Relaxed structures from a DFT study of these cases:
- an O vacancy near the interface of amorphous SiO2 on amorphous InGaZnO4
- an O vacancy with added 2 H near the interface of amorphous SiO2 on amorphous InGaZnO4

They can include metastable forms and reference structures, such as a clean host or a free molecule. Learned potentials proposed many of the starting structures, and made any amorphous part.

A periodic cell (Ga20H2In20O149Si35Zn20), relaxed in r2SCAN:
246
Lattice="11 0 0 0 11 0 0 0 26.3236" pbc="T T T"
Si 9.309 10.082 0.108
O 4.712 10.282 0.106
O 7.616 9.969 0.168
O 6.699 1.885 0.391
O 9.752 0.55 0.466
O 1.542 7.461 0.521
Zn 8.814 2.142 0.612
O 4.623 3.753 0.564
Zn 0.454 5.771 0.58
Ga 6.261 0.149 0.722
O 2.134 2.496 0.719
O 2.047 10.415 0.799
In 5.406 5.793 0.946
O 9.555 6.002 1.023
O 6.675 7.445 1.147
O 9.993 9.027 1.163
In 8.657 7.558 1.936
Ga 0.898 8.731 1.89
Zn 2.981 3.879 1.961
In 1.849 1.002 2.185
O 9.021 3.231 2.184
O 1.047 4.73 2.197
O 6.042 10.796 2.486
O 4.281 5.409 2.674
Zn 4.582 9.396 2.663
O 2.665 8.464 2.825
Ga 10.661 3.623 2.868
O 10.916 7.49 3.092
O 0.698 10.262 3.129
O 5.982 2.86 3.153
O 0.432 2.034 3.346
O 3.473 10.934 3.296
O 3.12 2.542 3.418
Zn 7.836 2.495 3.482
Zn 3.629 7.002 3.727
O 8.152 8.569 3.685
Ga 5.538 4.524 3.784
O 7.001 5.644 3.899
Zn 0.771 5.919 3.892
Zn 7.367 10.298 3.882
In 4.997 1.218 3.973
Ga 2.211 9.853 4.148
O 8.534 0.833 4.239
O 5.107 8.227 4.203
O 10.327 4.549 4.499
In 10.618 0.608 4.661
Zn 6.8 7.42 4.849
In 9.941 8.194 4.816
O 2.388 6.148 4.922
Ga 2.519 2.228 5.141
O 6.094 10.899 5.259
O 1.744 0.566 5.37
O 4.748 4.618 5.444
In 8.371 4.969 5.391
O 7.265 3.172 5.562
O 2.633 9.001 5.694
O 10.671 9.826 5.775
O 4.23 1.926 5.881
O 8.56 6.986 5.865
Zn 4.977 9.312 5.921
O 0.163 6.991 6.122
O 10.101 1.875 6.303
O 1.836 3.571 6.254
Zn 10.842 3.675 6.322
Ga 3.125 4.989 6.267
In 7.911 1.269 6.355
Ga 1.865 7.53 6.511
Ga 5.608 3.523 6.715
O 6.169 7.929 6.876
In 1.94 10.488 7.228
O 9.424 4.785 7.294
O 8.204 10.441 7.271
O 2.957 6.374 7.444
Ga 9.991 6.623 7.538
O 4.198 10.153 7.525
Ga 4.459 0.974 7.59
O 6.093 1.833 7.581
O 6.584 4.921 7.637
Zn 10.034 9.808 7.634
Ga 7.498 8.822 7.783
O 3.979 3.908 7.882
O 2.707 1.272 8.154
O 1.552 8.617 8.188
Zn 10.332 1.671 8.334
Zn 5.664 6.592 8.323
O 9.177 8.117 8.299
O 8.447 2.218 8.418
Ga 2.365 3.038 8.426
O 0.286 0.002 8.459
Ga 7.945 4.036 8.601
O 0.534 3.258 8.742
O 0.33 6.164 8.827
Ga 6.718 1.526 9.384
In 2.277 6.955 9.41
O 4.364 7.585 9.437
O 6.788 9.222 9.441
O 4.974 0.715 9.65
In 4.702 9.59 9.634
Ga 10.766 4.665 9.695
Zn 4.801 4.105 9.809
O 6.584 3.332 9.909
O 8.933 4.837 9.955
Zn 0.881 9.615 9.971
O 3.104 3.025 10.221
O 6.333 6.12 10.445
O 3.481 5.545 10.584
O 2.807 10.094 10.672
O 7.616 0.774 10.788
In 8.234 9.805 10.815
O 10.248 10.32 10.802
In 3.152 1.1 10.92
O 1.363 7.978 11.123
Ga 7.942 5.806 11.286
Ga 4.803 6.69 11.304
O 9.786 2.484 11.416
O 0.554 4.941 11.357
Zn 2.386 4.233 11.54
H 9.019 6.923 11.603
Ga 10.591 0.862 11.805
In 7.759 2.618 11.835
O 1.298 1.553 11.952
O 4.659 8.428 11.997
O 5.714 2.467 12.316
O 7.422 8.846 12.399
In 0.32 6.824 12.507
Zn 10.583 3.788 12.626
O 7.619 4.572 12.618
In 2.724 8.973 12.702
O 3.654 0.994 13.001
O 4.617 5.644 13.073
O 6.07 0.012 13.4
O 9.934 0.019 13.356
O 2.265 6.846 13.428
Ga 5.788 9.068 13.396
Si 5.179 1.399 13.452
O 2.491 4.133 13.47
O 10.383 8.379 13.625
O 10.245 5.463 13.654
O 1.381 10.142 13.748
In 5.962 4.101 13.918
Si 3.182 5.578 13.905
In 1.949 1.955 13.962
Zn 8.455 8.298 13.971
Zn 7.941 0.112 14.055
O 8.249 2.029 14.053
O 10.894 2.638 14.146
Si 10.842 9.877 14.118
O 6.51 7.696 14.495
O 4.153 9.293 14.455
O 5.197 2.325 14.758
H 8.085 9.71 14.823
Si 9.509 2.501 14.995
Si 9.74 5.433 15.195
O 8.619 6.617 15.394
O 9.12 3.986 15.54
O 6.376 5.184 15.547
O 3.46 5.635 15.493
Si 6.958 6.644 15.642
O 10.436 10.015 15.699
O 2.21 2.044 15.929
Si 4.195 9.738 16.029
O 0.012 5.705 16.14
O 9.796 1.507 16.235
O 5.545 10.623 16.245
O 2.88 10.561 16.474
Si 9.626 10.973 16.734
O 8.026 10.775 16.848
Si 3.597 5.125 17.028
O 4.33 8.487 17.032
Si 2.595 1.042 17.105
O 4.445 3.77 17.058
O 6.681 7.257 17.114
Si 6.56 0.23 17.347
O 6.411 1.844 17.42
O 2.087 4.933 17.608
Si 0.574 5.503 17.632
Si 5.048 2.574 17.935
Si 5.277 7.499 17.886
O 3.911 1.434 17.979
O 4.395 6.152 18
O 1.423 1.039 18.218
O 10.216 10.688 18.199
O 0.557 6.987 18.291
O 10.603 4.521 18.486
O 6.307 10.633 18.829
Si 0.109 0.721 19.062
O 10.167 2.023 19.288
O 5.713 8.112 19.331
O 5.393 3.139 19.42
O 2.573 8.096 19.645
Si 1.112 7.396 19.738
Si 10.38 3.545 19.757
Si 5.795 9.619 19.959
O 3.152 4.12 20.405
O 4.278 9.934 20.445
O 0.505 0.07 20.477
O 0.126 8.442 20.484
O 1.268 6.052 20.615
O 0.695 3.517 20.688
Si 4.721 3.875 20.669
O 9.127 4.052 20.676
O 5.353 5.349 20.918
Si 3.295 8.761 20.942
Si 1.786 4.609 21.094
O 6.685 9.753 21.297
Si 0.62 9.73 21.354
O 4.032 7.582 21.782
O 2.143 9.448 21.84
O 4.918 2.995 22.013
Si 5.046 6.377 22.125
Si 8.81 3.943 22.258
O 7.506 3.033 22.517
O 6.48 6.994 22.488
O 1.957 4.714 22.69
O 10.756 9.907 22.682
Si 6.694 10.357 22.817
O 6.025 0.83 22.88
O 8.911 8.048 22.855
Si 6.073 2.429 22.988
O 10.134 3.393 23.005
O 8.545 5.405 22.968
Si 7.884 6.872 23.231
O 8.267 10.601 23.156
O 4.414 5.52 23.378
Si 9.407 9.498 23.419
Si 2.945 5.028 23.911
O 6.011 9.378 23.887
O 5.752 2.894 24.51
Si 10.549 3.413 24.576
O 2.381 6.308 24.747
O 0.719 2.325 24.814
O 2.962 3.655 24.784
O 7.628 6.906 24.844
O 9.713 9.444 24.996
O 2.971 0.893 25.129
O 2.824 9.056 25.084
O 10.89 4.905 25.171
O 9.117 3.148 25.334
Si 2.226 2.34 25.426
In 8.703 5.242 25.671
Si 2.753 7.549 25.723
In 6.202 8.424 25.652
Si 3.124 10.448 25.906
Si 5.924 3.208 26.086
O 4.308 7.273 26.213
O 6.864 4.538 26.32

A periodic cell (Ga20H2In20O149Si35Zn20, charge +3, net moment 1 μB), relaxed in r2SCAN:
246
Lattice="11 0 0 0 11 0 0 0 26.3236" pbc="T T T"
O 6.868 4.57 0
Si 9.384 10.095 0.112
O 7.715 10.101 0.194
O 4.676 10.302 0.244
O 6.755 1.926 0.385
Zn 8.807 2.116 0.4
O 9.954 0.57 0.539
Zn 0.543 5.791 0.474
O 1.657 7.443 0.523
O 4.646 3.714 0.635
Ga 6.27 0.19 0.713
O 1.98 2.425 0.655
O 1.928 10.324 0.702
In 5.47 5.836 1.006
O 9.648 6.007 1.015
O 6.764 7.497 1.146
O 10.068 9.039 1.136
In 0.861 0.874 1.584
O 9.155 3.269 1.921
Zn 2.968 3.688 1.896
In 8.739 7.572 1.923
Ga 1.006 8.71 1.864
O 1.16 4.782 2.121
O 6.14 10.975 2.5
Zn 4.583 9.615 2.596
Ga 10.724 3.744 2.726
O 4.34 5.584 2.705
O 2.703 8.636 2.813
O 10.992 7.519 3.067
O 0.615 10.318 3.089
O 0.452 2.12 3.208
Zn 7.983 2.506 3.159
O 3.562 0.141 3.292
O 6.227 3.014 3.471
O 3.478 3.005 3.613
O 8.241 8.664 3.649
Zn 3.701 7.186 3.69
Zn 0.933 5.972 3.781
Zn 7.455 10.402 3.831
Ga 5.439 4.626 3.862
O 6.967 5.768 3.884
In 5.058 1.373 3.973
Ga 2.239 10.146 4.033
O 8.576 1.003 4.197
O 5.162 8.446 4.154
O 10.373 4.626 4.372
In 10.641 0.799 4.67
Zn 6.837 7.568 4.762
In 10.055 8.317 4.763
O 2.447 6.324 4.934
Ga 2.611 2.366 5.086
In 8.467 5.139 5.177
O 6.251 0.085 5.275
O 1.723 0.76 5.311
O 4.804 4.827 5.592
O 2.587 9.234 5.614
Zn 5.043 9.508 5.832
O 10.571 10.012 5.763
O 4.279 2.021 5.945
O 8.651 7.125 5.869
O 1.793 3.691 6.149
O 7.415 3.546 6.155
Zn 10.847 3.738 6.218
O 0.266 7.194 6.157
In 7.817 1.347 6.318
O 10.012 1.98 6.349
Ga 3.076 5.072 6.255
Ga 2.002 7.697 6.441
Ga 5.532 3.644 6.847
O 6.16 8.027 6.791
In 1.883 10.612 7.149
O 9.536 4.96 7.189
O 3.167 6.556 7.413
Ga 10.057 6.803 7.498
O 4.302 10.193 7.504
O 8.038 10.593 7.55
Ga 4.488 1.024 7.623
Zn 9.93 10.014 7.568
O 6.082 1.972 7.673
Ga 7.458 8.827 7.801
O 3.772 3.975 7.902
Zn 5.2 6.716 7.921
O 2.711 1.279 8.134
Ga 8.04 4.173 8.076
O 6.297 5.013 8.068
O 1.701 8.74 8.202
O 9.212 8.278 8.344
O 0.247 0.088 8.447
Zn 10.273 1.758 8.377
Ga 2.276 2.99 8.517
O 8.426 2.398 8.579
O 0.474 3.32 8.802
O 0.326 6.268 8.867
Ga 6.818 1.616 9.417
In 2.28 7.039 9.406
O 5.069 0.727 9.624
O 4.409 7.59 9.609
O 6.855 8.864 9.605
In 4.786 9.626 9.576
Zn 4.627 4.159 9.704
Ga 10.676 4.761 9.67
O 8.796 4.98 9.782
Zn 1.089 9.784 9.926
O 6.35 3.353 10.207
O 3.06 2.978 10.287
H 6.688 7.126 10.413
In 8.647 9.64 10.433
O 3.385 5.541 10.634
O 7.692 0.526 10.681
O 2.965 10.196 10.747
H 8.892 6.992 10.79
Ga 7.352 4.742 10.909
O 10.518 10.347 10.934
O 6.456 6.39 11.033
In 3.497 1.158 11.136
O 1.48 8.073 11.152
O 0.384 4.933 11.405
Ga 4.609 6.7 11.465
O 9.155 7.642 11.462
O 9.678 2.359 11.596
Zn 2.217 4.163 11.553
Ga 10.681 0.85 11.971
O 1.392 1.565 12.08
In 7.692 2.037 12.145
O 5.562 1.771 12.217
O 4.652 8.402 12.275
In 0.365 6.863 12.428
O 7.503 4.141 12.63
Zn 10.308 3.847 12.671
In 2.658 9.171 12.704
O 4.598 5.537 13.113
O 3.606 0.569 13.333
O 2.243 6.752 13.412
Zn 8.66 7.395 13.366
O 9.633 10.809 13.431
O 2.465 4.045 13.488
Si 5.138 1.062 13.616
O 9.937 5.598 13.657
O 10.379 8.236 13.748
O 6.145 10.69 13.748
Ga 5.516 8.901 13.828
O 1.182 10.181 13.777
Si 3.131 5.494 13.924
In 1.889 1.941 14.064
In 5.932 4.043 14.065
O 10.793 2.645 14.161
Si 10.684 9.762 14.184
O 8.165 1.963 14.281
O 6.974 7.831 14.294
Zn 7.923 0.042 14.459
O 5.292 2.208 14.728
O 3.969 9.031 14.802
Si 9.482 2.508 15.108
Si 9.757 5.437 15.299
O 6.405 5.399 15.442
O 3.481 5.571 15.495
O 9.096 3.997 15.627
Si 7.093 6.792 15.647
O 8.721 6.636 15.698
O 10.281 9.925 15.764
O 2.18 2.091 16.01
O 0.154 5.594 16.07
O 9.811 1.483 16.312
Si 3.986 9.675 16.312
O 5.361 10.557 16.372
O 7.905 10.764 16.513
O 2.697 10.575 16.599
Si 9.552 10.952 16.771
O 6.513 7.593 16.903
O 4.52 3.703 16.989
Si 3.666 5.067 17.025
Si 2.462 1.078 17.21
Si 6.495 0.145 17.354
O 4.133 8.537 17.425
O 6.331 1.741 17.481
O 2.177 4.895 17.645
Si 0.657 5.453 17.612
O 4.552 6.069 17.947
Si 4.994 2.534 17.993
Si 5.261 7.508 17.955
O 3.784 1.464 18.081
O 1.218 1.044 18.224
O 0.613 6.94 18.259
O 9.957 10.708 18.286
O 10.643 4.478 18.415
O 6.526 10.459 18.801
Si 10.925 0.742 19.117
O 10.017 2.059 19.324
O 5.365 3.166 19.429
O 5.876 7.986 19.381
Si 10.364 3.576 19.737
Si 1.127 7.349 19.732
O 2.623 7.966 19.668
Si 5.915 9.518 19.975
O 4.366 9.852 20.306
O 3.159 4.185 20.426
O 0.173 8.459 20.421
O 0.37 0.089 20.503
O 0.708 3.478 20.627
O 9.138 4.177 20.628
O 1.179 6.018 20.64
Si 4.722 3.917 20.695
O 5.39 5.378 20.932
Si 3.346 8.746 20.895
Si 1.759 4.589 21.103
Si 0.65 9.733 21.318
O 6.723 9.73 21.343
O 2.208 9.54 21.714
O 4.074 7.622 21.815
O 4.914 3.015 22.023
Si 5.066 6.393 22.149
Si 8.817 4.013 22.206
O 7.508 3.113 22.475
O 6.479 7.017 22.581
O 1.929 4.666 22.705
O 10.862 9.834 22.7
Si 6.776 10.412 22.832
O 6.095 0.876 22.852
O 10.162 3.434 22.898
O 8.918 8.098 22.867
Si 6.1 2.474 22.975
O 8.587 5.452 22.96
O 8.364 10.668 23.1
Si 7.922 6.902 23.253
O 4.404 5.501 23.357
Si 9.467 9.536 23.395
Si 2.948 5.005 23.899
O 6.12 9.495 23.974
O 5.776 2.914 24.513
Si 10.572 3.42 24.461
O 0.721 2.297 24.697
O 2.405 6.285 24.75
O 2.983 3.637 24.796
O 7.723 6.926 24.876
O 9.771 9.55 24.98
O 2.974 0.866 25.129
O 10.909 4.876 25.135
O 2.928 9.035 25.064
O 9.117 3.137 25.183
Si 2.212 2.316 25.36
In 6.288 8.406 25.645
In 8.746 5.226 25.688
Si 2.847 7.526 25.698
Si 3.125 10.427 25.91
Si 5.929 3.239 26.085
O 4.41 7.245 26.154

A periodic cell (Ga20H2In20O149Si35Zn20, charge +2), relaxed in r2SCAN:
246
Lattice="11 0 0 0 11 0 0 0 26.3236" pbc="T T T"
O 6.881 4.585 0.01
Si 9.297 10.142 0.109
O 7.605 10.019 0.179
O 4.625 10.315 0.281
O 6.694 1.945 0.394
O 9.739 0.602 0.5
Zn 0.49 5.819 0.544
O 1.545 7.516 0.502
Zn 8.81 2.204 0.641
O 4.626 3.827 0.566
Ga 6.26 0.213 0.703
O 2.113 2.583 0.709
O 1.934 10.465 0.776
In 5.424 5.843 0.936
O 9.598 6.025 1.044
O 6.741 7.46 1.18
O 9.982 9.083 1.168
Ga 0.859 8.861 1.82
Zn 2.994 3.958 1.934
In 8.726 7.579 1.992
In 1.778 1.113 2.152
O 9.023 3.3 2.206
O 1.061 4.844 2.229
Zn 4.475 9.562 2.401
O 6.059 10.932 2.479
O 4.306 5.523 2.693
O 2.538 8.57 2.78
Ga 10.623 3.791 2.9
O 10.842 7.598 3.133
O 0.637 10.407 3.113
O 3.431 0.044 3.214
O 5.998 3.01 3.162
O 0.467 2.228 3.401
O 3.155 2.64 3.379
Zn 7.848 2.661 3.557
Zn 3.537 7.12 3.619
Ga 5.537 4.642 3.821
O 8.132 8.595 3.771
Zn 7.37 10.388 3.825
In 4.982 1.331 3.885
Zn 0.767 6.038 3.867
O 7.018 5.771 4.046
O 4.971 8.431 3.985
Ga 2.181 9.968 4.087
O 8.53 0.916 4.241
O 10.219 4.767 4.519
In 10.616 0.735 4.608
Zn 6.582 7.569 4.592
O 2.368 6.296 4.943
In 9.953 8.281 4.888
Ga 2.489 2.338 5.077
O 6.094 0.026 5.209
O 1.748 0.664 5.322
O 4.754 4.761 5.491
O 7.295 3.278 5.558
O 2.572 9.121 5.647
In 8.248 5.183 5.656
Zn 4.931 9.47 5.729
O 4.229 2.064 5.828
O 10.616 9.973 5.781
O 1.788 3.697 6.135
Zn 10.802 3.804 6.215
Ga 3.076 5.036 6.229
In 7.916 1.317 6.316
O 10.119 1.977 6.279
O 0.204 7.167 6.254
O 8.593 7.288 6.28
Ga 1.957 7.626 6.508
O 6.028 7.952 6.608
Ga 5.602 3.566 6.688
In 1.882 10.594 7.167
O 8.049 10.412 7.337
O 9.489 4.932 7.384
O 3.13 6.469 7.421
Ga 7.6 8.584 7.419
O 4.179 10.22 7.375
Ga 4.457 1.038 7.474
O 6.105 1.88 7.504
O 6.606 4.976 7.618
Zn 9.961 10.037 7.584
Ga 10.092 6.779 7.695
O 3.982 3.983 7.938
Zn 5.203 6.622 7.869
O 2.73 1.334 8.091
Zn 10.408 1.825 8.294
O 8.484 2.29 8.347
O 1.739 8.712 8.256
O 0.273 0.093 8.449
O 9.287 8.336 8.54
Ga 2.471 3.044 8.615
Ga 7.934 4.08 8.687
O 0.639 3.32 8.842
O 0.393 6.235 8.943
Ga 6.775 1.469 9.24
O 6.785 8.843 9.233
In 4.615 9.597 9.386
O 5.046 0.637 9.503
In 2.327 6.992 9.48
O 4.428 7.58 9.476
Ga 10.779 4.705 9.741
H 6.651 8.005 9.717
O 6.636 3.219 9.926
Zn 4.938 4.238 9.861
O 8.943 4.874 10.048
Zn 1.093 9.691 9.985
In 8.654 9.707 10.213
O 3.292 2.981 10.346
O 7.744 0.549 10.486
O 6.206 5.857 10.582
O 3.397 5.574 10.68
O 2.973 10.11 10.747
O 10.521 10.28 10.903
In 3.512 1.085 11.124
O 1.452 7.963 11.214
O 0.547 4.856 11.428
O 9.77 2.312 11.493
Ga 7.864 5.696 11.487
Ga 4.779 6.578 11.474
Zn 2.381 4.15 11.591
In 7.705 2.31 11.771
O 7.612 9.094 11.919
Ga 10.703 0.786 11.961
O 1.445 1.461 12.054
O 5.656 1.746 12.092
H 7.256 9.947 12.207
O 4.719 8.283 12.257
Zn 10.44 3.728 12.634
O 7.564 4.207 12.607
In 0.45 6.701 12.589
In 2.721 8.955 12.732
Zn 8.428 7.563 12.889
O 4.692 5.486 13.166
O 3.692 0.631 13.286
O 9.757 10.835 13.417
Si 5.245 1.094 13.522
O 2.551 4.014 13.529
O 2.348 6.723 13.488
O 10.215 8.182 13.489
O 10.248 5.371 13.716
O 6.192 10.689 13.686
Ga 5.614 8.859 13.786
O 1.22 9.921 13.766
In 1.982 1.916 14.041
Si 3.245 5.449 13.979
O 8.247 1.997 14.13
O 10.897 2.518 14.109
In 6.143 4.042 14.106
Si 10.672 9.63 14.085
Zn 7.985 0.11 14.325
O 7.026 7.862 14.404
O 5.408 2.216 14.649
O 4.027 9.027 14.726
Si 9.555 2.426 15.023
Si 9.876 5.337 15.304
O 6.465 5.408 15.504
O 9.212 3.891 15.631
O 3.535 5.546 15.555
O 8.846 6.531 15.676
Si 7.238 6.775 15.668
O 10.241 9.744 15.673
O 2.244 1.979 16
O 0.251 5.503 16.122
O 9.874 1.347 16.19
Si 4.051 9.609 16.262
O 5.39 10.538 16.324
O 7.923 10.726 16.441
O 2.747 10.462 16.625
Si 9.576 10.832 16.668
O 4.544 3.644 17.011
O 6.716 7.504 17.009
Si 3.735 5.035 17.077
Si 2.514 0.978 17.209
Si 6.536 0.104 17.302
O 4.269 8.433 17.323
O 6.368 1.7 17.466
O 2.254 4.894 17.729
Si 0.716 5.408 17.663
Si 5.39 7.443 17.95
Si 5.026 2.47 17.999
O 4.66 6.011 17.985
O 3.83 1.383 18.083
O 1.269 0.957 18.228
O 9.996 10.636 18.193
O 0.606 6.911 18.267
O 10.712 4.429 18.479
O 6.551 10.414 18.752
Si 10.936 0.662 19.062
O 10.058 1.999 19.289
O 5.388 3.098 19.444
O 5.895 7.966 19.406
O 2.608 7.982 19.631
Si 1.135 7.314 19.732
Si 10.395 3.501 19.77
Si 5.923 9.512 19.949
O 4.367 9.852 20.26
O 3.155 4.07 20.435
O 0.311 0.002 20.469
O 0.169 8.375 20.48
O 1.237 5.958 20.593
O 0.707 3.412 20.708
Si 4.726 3.86 20.694
O 9.165 4.083 20.671
O 5.347 5.344 20.913
Si 3.343 8.753 20.856
Si 1.776 4.536 21.112
Si 0.631 9.686 21.331
O 6.71 9.76 21.324
O 2.206 9.539 21.691
O 4.069 7.622 21.772
O 4.934 2.99 22.036
Si 5.058 6.391 22.11
Si 8.834 3.97 22.252
O 7.525 3.068 22.509
O 6.492 7.002 22.492
O 1.946 4.712 22.703
O 10.86 9.806 22.726
Si 6.762 10.389 22.835
O 6.087 0.854 22.91
O 8.921 8.067 22.865
Si 6.108 2.455 23.003
O 10.148 3.413 23.009
O 8.573 5.429 22.963
O 8.351 10.63 23.105
Si 7.902 6.884 23.225
O 4.414 5.543 23.361
Si 9.457 9.504 23.418
Si 2.953 5.053 23.903
O 6.088 9.438 23.941
O 5.771 2.943 24.515
Si 10.561 3.436 24.576
O 0.731 2.344 24.803
O 2.986 3.685 24.784
O 2.413 6.337 24.754
O 7.654 6.913 24.845
O 9.705 9.49 25.009
O 2.837 9.104 25.09
O 2.99 0.934 25.169
O 10.912 4.928 25.172
O 9.133 3.18 25.347
Si 2.232 2.385 25.418
In 8.733 5.27 25.69
Si 2.773 7.59 25.718
In 6.292 8.416 25.661
Si 3.075 10.486 25.934
Si 5.93 3.267 26.086
O 4.333 7.341 26.232

A periodic cell (Ga20H2In20O149Si35Zn20, charge +3, net moment 1 μB), relaxed in r2SCAN:
246
Lattice="11 0 0 0 11 0 0 0 26.3236" pbc="T T T"
O 6.882 4.578 0.016
Si 9.301 10.149 0.118
O 7.608 10.022 0.196
O 4.614 10.309 0.299
O 6.692 1.941 0.4
O 9.746 0.6 0.541
Zn 0.478 5.81 0.539
O 1.544 7.503 0.508
Zn 8.809 2.204 0.626
O 4.624 3.82 0.566
Ga 6.255 0.21 0.71
O 2.085 2.575 0.708
O 1.925 10.447 0.782
In 5.422 5.843 0.921
O 9.586 6.01 1.041
O 6.728 7.468 1.183
O 9.986 9.074 1.164
Ga 0.855 8.855 1.809
Zn 2.998 3.948 1.907
In 8.715 7.577 1.971
In 1.757 1.1 2.143
O 9.056 3.254 2.228
O 1.055 4.832 2.238
Zn 4.453 9.563 2.394
O 6.045 10.937 2.492
O 4.306 5.524 2.685
O 2.519 8.564 2.796
Ga 10.64 3.772 2.923
O 10.833 7.585 3.13
O 0.622 10.412 3.118
O 3.41 0.044 3.222
O 6.013 3.004 3.182
O 3.17 2.648 3.365
O 0.522 2.241 3.493
Zn 7.85 2.627 3.549
Zn 3.535 7.114 3.611
Ga 5.527 4.639 3.81
O 8.123 8.592 3.764
Zn 7.355 10.381 3.827
In 4.967 1.332 3.875
Zn 0.767 6.037 3.853
O 7.011 5.764 4.042
O 4.962 8.437 3.987
Ga 2.164 9.963 4.096
O 8.518 0.902 4.262
In 10.597 0.718 4.628
O 10.22 4.74 4.553
Zn 6.575 7.566 4.573
O 2.365 6.271 4.943
In 9.939 8.263 4.876
Ga 2.433 2.325 5.024
O 6.094 0.043 5.238
O 1.73 0.641 5.344
O 4.745 4.75 5.483
O 7.28 3.279 5.614
In 8.271 5.175 5.614
O 2.579 9.108 5.657
Zn 4.929 9.461 5.733
O 4.191 2.049 5.803
O 10.618 9.943 5.781
O 1.773 3.65 6.183
Zn 10.774 3.757 6.248
Ga 3.067 5.009 6.223
O 0.197 7.138 6.242
In 7.857 1.289 6.338
O 10.06 1.942 6.316
O 8.589 7.272 6.278
Ga 1.952 7.599 6.488
O 6.03 7.957 6.605
Ga 5.603 3.573 6.68
In 1.865 10.558 7.175
Ga 4.429 1.025 7.402
O 9.431 4.927 7.415
O 3.136 6.454 7.414
Ga 7.596 8.559 7.436
O 4.21 10.203 7.404
O 8.045 10.398 7.39
O 6.048 1.892 7.561
Zn 9.961 9.998 7.572
O 6.531 5 7.668
Ga 10.092 6.766 7.688
Zn 5.2 6.636 7.848
O 3.917 3.938 7.892
O 2.727 1.269 8.113
O 1.709 8.677 8.243
Zn 10.317 1.773 8.324
O 8.418 2.318 8.408
O 0.247 0.071 8.463
Ga 2.375 3 8.491
O 9.292 8.307 8.544
Ga 7.917 4.131 8.671
O 0.562 3.282 8.793
O 0.42 6.2 8.919
Ga 6.709 1.543 9.321
O 6.795 8.812 9.266
In 4.657 9.602 9.413
In 2.359 6.965 9.457
O 4.423 7.581 9.483
O 5.028 0.642 9.623
Ga 10.806 4.684 9.731
Zn 4.795 4.088 9.755
H 6.713 7.967 9.785
O 6.579 3.346 9.955
Zn 1.045 9.637 9.951
O 8.972 4.883 10.076
In 8.62 9.753 10.16
O 3.163 2.944 10.27
O 7.727 0.59 10.523
O 3.576 5.51 10.625
O 6.507 6.371 10.674
O 2.916 10.061 10.713
O 10.496 10.239 10.909
In 3.369 1.051 11.045
O 1.462 7.908 11.195
O 0.614 4.847 11.405
Ga 4.867 6.628 11.437
O 9.819 2.312 11.491
Ga 7.934 5.626 11.487
Zn 2.462 4.168 11.573
In 7.784 2.332 11.829
O 7.727 9.01 11.916
Ga 10.694 0.744 11.955
O 1.419 1.439 12.069
O 5.767 1.908 12.161
O 4.714 8.327 12.246
H 7.315 9.826 12.242
Zn 10.584 3.692 12.628
In 0.506 6.679 12.596
O 7.593 4.265 12.652
In 2.716 8.966 12.694
O 4.746 5.496 13.134
Zn 8.493 7.711 13.143
O 3.737 0.665 13.171
O 9.763 10.828 13.438
Si 5.278 1.12 13.483
O 2.604 4.011 13.502
O 2.4 6.719 13.464
O 10.315 8.185 13.542
O 6.215 10.695 13.631
O 10.23 5.383 13.66
Ga 5.568 8.894 13.796
O 1.256 9.973 13.761
In 2.022 1.888 14.038
Si 3.301 5.449 13.956
O 8.278 2.02 14.112
O 10.938 2.539 14.139
In 6.108 3.989 14.109
Si 10.722 9.665 14.121
Zn 7.977 0.143 14.36
O 6.951 7.832 14.399
O 5.393 2.166 14.695
O 3.995 9.06 14.725
Si 9.579 2.45 15.026
Si 9.868 5.36 15.264
O 6.471 5.351 15.505
O 3.582 5.536 15.53
O 9.216 3.918 15.61
O 8.816 6.559 15.573
Si 7.196 6.737 15.668
O 10.281 9.772 15.699
O 2.272 1.968 15.99
O 0.228 5.557 16.093
O 9.865 1.369 16.192
Si 4.046 9.613 16.275
O 5.403 10.521 16.314
O 7.931 10.732 16.431
O 2.746 10.462 16.652
Si 9.584 10.855 16.686
O 4.537 3.634 17.011
O 6.707 7.468 17.011
Si 3.734 5.027 17.065
Si 2.517 0.984 17.222
Si 6.536 0.1 17.305
O 4.272 8.418 17.31
O 6.366 1.694 17.47
Si 0.703 5.433 17.64
O 2.235 4.899 17.674
Si 5.027 2.47 18.01
O 4.646 6.001 17.986
Si 5.379 7.431 17.961
O 3.832 1.383 18.097
O 1.255 0.985 18.216
O 9.986 10.664 18.211
O 0.616 6.932 18.252
O 10.698 4.454 18.451
O 6.562 10.399 18.746
Si 10.934 0.693 19.075
O 10.051 2.029 19.283
O 5.393 3.109 19.445
O 5.895 7.962 19.406
O 2.616 7.993 19.625
Si 1.139 7.334 19.722
Si 10.388 3.534 19.756
Si 5.928 9.508 19.953
O 4.373 9.855 20.254
O 3.157 4.093 20.414
O 0.32 0.032 20.475
O 0.173 8.402 20.459
O 1.234 5.978 20.583
O 0.707 3.437 20.681
Si 4.725 3.874 20.693
O 9.164 4.118 20.664
O 5.35 5.355 20.917
Si 3.346 8.761 20.856
Si 1.778 4.555 21.098
Si 0.634 9.704 21.327
O 6.714 9.756 21.326
O 2.209 9.552 21.685
O 4.068 7.63 21.774
O 4.921 3.001 22.035
Si 5.056 6.399 22.117
Si 8.828 3.986 22.244
O 7.515 3.088 22.492
O 6.487 7.013 22.504
O 1.949 4.713 22.691
O 10.86 9.814 22.72
Si 6.763 10.4 22.833
O 6.087 0.865 22.89
O 8.92 8.079 22.876
Si 6.103 2.465 22.992
O 10.14 3.417 22.996
O 8.573 5.438 22.974
O 8.351 10.644 23.102
Si 7.9 6.896 23.231
O 4.41 5.546 23.365
Si 9.459 9.52 23.418
Si 2.948 5.048 23.899
O 6.087 9.461 23.95
O 5.774 2.943 24.512
Si 10.553 3.429 24.563
O 0.72 2.332 24.791
O 2.974 3.679 24.784
O 2.403 6.327 24.756
O 7.651 6.921 24.852
O 9.709 9.52 25.01
O 2.83 9.096 25.093
O 2.98 0.927 25.18
O 10.906 4.917 25.17
O 9.124 3.171 25.335
Si 2.217 2.378 25.412
In 8.729 5.266 25.671
Si 2.766 7.58 25.716
In 6.289 8.421 25.657
Si 3.067 10.476 25.936
Si 5.929 3.262 26.082
O 4.329 7.338 26.228
